Relaxed structures: I4/mmm Sr4As2O(101) on I4/mmm Sr4P2O(101)

1 cell of Sr4As2O(101) on 1 of Sr4P2O(101), with [010] along [010]; the film is strained by −0.9% and −2.1% in the plane and +0.8% along its normal. The learned potential PET-MAD placed the film on the substrate, for up to three pairs of terminations. DFT then relaxed up to 6 Å on each side of the interface, with the rest of the substrate held and the rest of the film rigid, and the same atoms of each slab alone.

The interface (10 As, 10 O, 10 P and 40 Sr atoms), relaxed in r2SCAN+rVV10:
70
Lattice="4.796 0 0 -2.398 8.3265 0 0 0 60.48" pbc="T T F"
Sr 2.384 1.209 7.787
Sr 0.002 5.806 8.417
P 2.399 3.919 8.474
P 2.385 8.236 9.233
Sr -0.004 2.813 10.381
O -0.002 5.59 10.906
Sr 2.397 5.558 10.967
Sr -0.002 8.115 11.727
P 2.398 2.771 12.65
Sr 0 4.834 13.271
P 2.398 6.898 13.891
Sr 0 1.471 14.763
O 0 4.144 15.567
Sr 2.398 4.144 15.567
Sr 0 6.816 16.371
P 2.398 1.39 17.243
Sr 0 3.453 17.863
P 2.398 5.516 18.484
Sr 0 0.09 19.356
O 0 2.762 20.16
Sr 2.398 2.762 20.16
Sr 0 5.435 20.963
P 2.398 0.008 21.836
Sr 0 2.072 22.456
P 2.398 4.135 23.077
Sr 2.398 7.035 23.949
O 0 1.361 24.739
Sr 2.398 1.378 24.736
Sr 0.001 4.054 25.543
P 0 6.953 26.42
Sr 0 0.699 27.032
P 2.397 2.764 27.636
Sr 2.398 5.666 28.514
O 0 0.028 29.338
Sr 2.398 0.016 29.299
Sr 0 2.661 30.117
As 0 5.584 31.022
Sr 2.398 7.67 31.644
As 2.397 1.435 32.263
Sr 2.399 4.359 33.175
Sr 0 7.008 33.968
O 2.398 6.988 33.969
Sr 0.001 1.336 34.769
As 0.001 4.252 35.693
Sr 2.398 6.342 36.298
As 2.396 0.109 36.911
Sr 2.401 3.018 37.835
Sr 0 5.668 38.636
O 2.398 5.67 38.635
Sr 2.397 8.318 39.436
As 0.002 2.899 40.361
Sr 2.398 4.993 40.972
As -0.001 7.087 41.585
Sr 2.401 1.67 42.509
Sr 0 4.319 43.309
O 2.398 4.321 43.309
Sr 2.397 6.97 44.11
As 0.002 1.55 45.036
Sr 2.398 3.645 45.646
As -0.001 5.739 46.259
Sr 2.401 0.321 47.183
Sr 0.001 2.944 47.967
O 2.399 2.897 47.959
Sr 2.399 5.612 48.716
As 0.001 0.229 49.717
Sr 2.395 2.471 50.397
As -0.004 4.435 50.756
Sr 0.003 7.439 51.451
O 2.396 1.25 52.531
Sr -0.002 1.892 52.714

The strained slab of I4/mmm Sr4As2O(101) alone (10 As, 5 O and 20 Sr atoms), relaxed in r2SCAN+rVV10:
35
Lattice="4.796 0 0 -2.398 8.3265 0 0 0 35.84" pbc="T T F"
Sr -0.008 2.632 6.906
As 0 5.372 7.644
Sr 2.399 7.301 7.663
As 2.39 1.338 8.403
Sr 2.396 4.292 9.608
O 2.397 7.025 10.146
Sr -0.001 7.005 10.207
Sr -0.002 1.254 10.973
As 0 4.206 11.993
Sr 2.397 6.348 12.535
As 2.396 0.115 13.149
Sr 2.401 3.025 14.073
Sr -0.001 5.675 14.873
O 2.398 5.676 14.873
Sr 2.396 8.325 15.674
As 0.001 2.905 16.599
Sr 2.397 5 17.209
As -0.002 7.093 17.823
Sr 2.401 1.676 18.747
Sr -0.001 4.326 19.547
O 2.397 4.328 19.547
Sr 2.396 6.977 20.348
As 0.001 1.557 21.273
Sr 2.397 3.651 21.883
As -0.002 5.745 22.497
Sr 2.401 0.328 23.421
O 2.399 2.904 24.196
Sr 0 2.951 24.204
Sr 2.398 5.618 24.953
As 0.001 0.236 25.954
Sr 2.394 2.477 26.635
As -0.004 4.442 26.994
Sr 0.002 7.446 27.689
O 2.396 1.257 28.769
Sr -0.003 1.898 28.951

The interface (10 As, 10 O, 10 P and 40 Sr atoms), relaxed in r2SCAN+rVV10:
70
Lattice="4.796 0 0 -2.398 8.3265 0 0 0 60.48" pbc="T T F"
Sr 2.393 6.709 7.774
O -0.005 7.309 7.925
Sr 2.392 1.104 9.056
P 2.398 4.094 9.674
Sr 0 5.967 9.971
P 2.393 8.296 10.692
Sr -0.002 2.881 11.677
O 0 5.609 12.396
Sr 2.397 5.599 12.395
Sr 0 8.198 13.185
P 2.398 2.771 14.057
Sr 0 4.834 14.677
P 2.398 6.898 15.298
Sr 0 1.471 16.17
O 0 4.144 16.974
Sr 2.398 4.144 16.974
Sr 0 6.816 17.777
P 2.398 1.39 18.65
Sr 0 3.453 19.27
P 2.398 5.516 19.891
Sr 0 0.09 20.763
O 0 2.762 21.567
Sr 2.398 2.762 21.567
Sr 0 5.435 22.37
P 2.398 0.008 23.242
Sr 0 2.072 23.863
P 2.397 4.156 24.479
Sr 2.4 7.047 25.35
Sr 2.399 1.399 26.148
O 0.002 1.389 26.151
Sr 0.001 4.067 26.951
P 0.003 6.961 27.814
Sr 0.001 0.711 28.437
P 2.4 2.789 29.045
Sr 2.404 5.683 29.929
O 0.004 0.026 30.733
Sr 2.402 0.032 30.704
Sr 0.002 2.682 31.527
As 0.007 5.598 32.421
Sr 2.401 7.688 33.045
As 2.401 1.456 33.659
Sr 2.403 4.378 34.573
Sr 0.007 7.028 35.371
O 2.404 7.002 35.361
Sr 0.002 1.36 36.152
As 0.006 4.267 37.077
Sr 2.402 6.362 37.688
As 2.401 0.129 38.301
Sr 2.405 3.038 39.225
Sr 0.004 5.688 40.025
O 2.402 5.69 40.025
Sr 0.003 0.012 40.826
As 0.006 2.919 41.751
Sr 2.402 5.013 42.362
As 0.003 7.107 42.975
Sr 2.405 1.69 43.899
Sr 0.004 4.34 44.699
O 2.402 4.341 44.699
Sr 2.401 6.99 45.5
As 0.006 1.57 46.425
Sr 2.402 3.665 47.036
As 0.003 5.758 47.649
Sr 2.404 0.419 48.616
O 2.404 2.936 49.427
Sr 0.006 2.981 49.373
Sr 2.4 5.701 49.991
As -0.003 0.317 51.185
Sr 2.407 2.682 51.941
As 0.004 4.614 51.933
Sr -0.007 7.351 52.706

The strained slab of I4/mmm Sr4As2O(101) alone (10 As, 5 O and 20 Sr atoms), relaxed in r2SCAN+rVV10:
35
Lattice="4.796 0 0 -2.398 8.3265 0 0 0 35.84" pbc="T T F"
Sr 0.002 8.166 6.9
O 0.002 0.47 7.041
Sr 0.002 2.589 8.187
As 0.003 5.581 8.807
Sr 2.401 7.524 9.173
As 2.399 1.448 9.889
Sr 2.401 4.408 10.885
Sr 0.003 7.068 11.61
O 2.401 7.069 11.609
Sr 0.002 1.36 12.407
As 0.006 4.267 13.333
Sr 2.402 6.362 13.943
As 2.401 0.129 14.556
Sr 2.405 3.038 15.48
Sr 0.004 5.688 16.281
O 2.402 5.69 16.28
Sr 0.003 0.012 17.081
As 0.006 2.919 18.007
Sr 2.402 5.013 18.617
As 0.003 7.107 19.23
Sr 2.405 1.69 20.154
Sr 0.004 4.34 20.955
O 2.402 4.341 20.954
Sr 2.401 6.99 21.755
As 0.006 1.57 22.681
Sr 2.402 3.665 23.291
As 0.003 5.758 23.904
Sr 2.404 0.419 24.871
Sr 0.006 2.981 25.628
O 2.404 2.936 25.682
Sr 2.4 5.701 26.246
As -0.003 0.317 27.44
Sr 2.407 2.682 28.196
As 0.004 4.614 28.189
Sr -0.007 7.351 28.961

The interface (10 As, 10 O, 10 P and 40 Sr atoms), relaxed in r2SCAN+rVV10:
70
Lattice="4.796 0 0 -2.398 8.3265 0 0 0 60.48" pbc="T T F"
Sr 2.393 6.709 7.591
O -0.005 7.309 7.742
Sr 2.392 1.104 8.873
P 2.398 4.094 9.491
Sr 0 5.967 9.788
P 2.393 8.296 10.509
Sr -0.002 2.881 11.494
O 0 5.609 12.213
Sr 2.397 5.599 12.212
Sr 0 8.198 13.002
P 2.398 2.771 13.874
Sr 0 4.834 14.495
P 2.398 6.898 15.115
Sr 0 1.471 15.987
O 0 4.144 16.791
Sr 2.398 4.144 16.791
Sr 0 6.816 17.595
P 2.398 1.39 18.467
Sr 0 3.453 19.087
P 2.398 5.516 19.708
Sr 0 0.09 20.58
O 0 2.762 21.384
Sr 2.398 2.762 21.384
Sr 0 5.435 22.188
P 2.398 0.008 23.06
Sr 0 2.072 23.68
P 2.397 4.192 24.265
Sr 2.394 7.111 25.232
Sr 2.4 1.355 25.939
O 0.001 1.362 26.008
Sr 0.002 4.091 26.609
P 0.007 7.043 27.67
Sr 0 1.046 28.419
P 2.397 2.837 28.53
Sr 2.405 5.612 29.27
Sr -0.001 8.014 30.783
Sr 2.389 3.047 31.612
As -0.002 5.199 31.559
As -0.003 0.824 32.325
Sr 2.394 6.222 33.536
O 2.394 3.445 34.129
Sr -0.004 3.513 34.126
Sr 2.4 0.932 34.949
As -0.005 6.297 35.928
Sr 2.39 4.156 36.473
As -0.009 2.062 37.086
Sr 2.393 7.479 38.01
Sr -0.008 4.829 38.811
O 2.39 4.828 38.81
Sr 2.389 2.179 39.611
As -0.006 7.598 40.537
Sr 2.39 5.504 41.147
As -0.009 3.41 41.76
Sr -0.005 0.501 42.684
Sr -0.008 6.178 43.485
O 2.39 6.176 43.484
Sr 2.389 3.527 44.285
As 2.392 0.62 45.211
Sr 2.39 6.852 45.821
As -0.009 4.759 46.434
Sr -0.005 1.849 47.358
Sr -0.007 7.553 48.142
O 2.392 7.6 48.134
Sr 2.391 4.886 48.891
As 2.392 1.942 49.892
Sr 2.387 8.027 50.572
As -0.012 6.062 50.931
Sr -0.005 3.058 51.626
O -0.009 0.921 52.706
Sr 2.388 0.279 52.889
